Relaxed crystal structures

Sm2Fe15Co2 (Cm), relaxed in r2SCAN:
{"group": "Cm", "cell": {"a": 9.707, "b": 8.558, "c": 6.423, "beta": 100.28}, "sites": [["Sm", "2a", 0, 0, 0], ["Sm", "2a", 0.3209, 0, 0.6767], ["Fe", "2a", 0.002, 0, 0.4947], ["Fe", "2a", 0.3161, 0, 0.1737], ["Fe", "2a", 0.5655, 0, 0.4336], ["Fe", "2a", 0.6616, 0, 0.8401], ["Fe", "2a", 0.7568, 0, 0.2462], ["Fe", "4b", 0.0118, 0.354, 0.0429], ["Fe", "4b", 0.072, 0.2501, 0.6816], ["Fe", "4b", 0.1605, 0.2115, 0.339], ["Fe", "4b", 0.31, 0.3525, 0.6358], ["Fe", "4b", 0.4105, 0.2491, 0.3383], ["Co", "4b", 0.2501, 0.2531, 0.0017]]}

Zr4FeCo (I422), relaxed in r2SCAN:
{"group": "I422", "cell": {"a": 6.303, "c": 5.662}, "sites": [["Zr", "8j", 0.3238, 0.8238, 0.25], ["Fe", "2a", 0, 0, 0], ["Co", "2b", 0, 0, 0.5]]}

FeCoSb4 (P2/m), relaxed in r2SCAN:
{"group": "P2/m", "cell": {"a": 5.694, "b": 3.302, "c": 6.492, "beta": 90.18}, "sites": [["Fe", "1a", 0, 0, 0], ["Co", "1h", 0.5, 0.5, 0.5], ["Sb", "2m", 0.1925, 0, 0.3555], ["Sb", "2n", 0.3043, 0.5, 0.8588]]}

Zr2Cu (I4/mcm), relaxed in r2SCAN:
{"group": "I4/mcm", "cell": {"a": 6.743, "c": 5.017}, "sites": [["Zr", "8h", 0.158, 0.658, 0], ["Cu", "4a", 0, 0, 0.25]]}
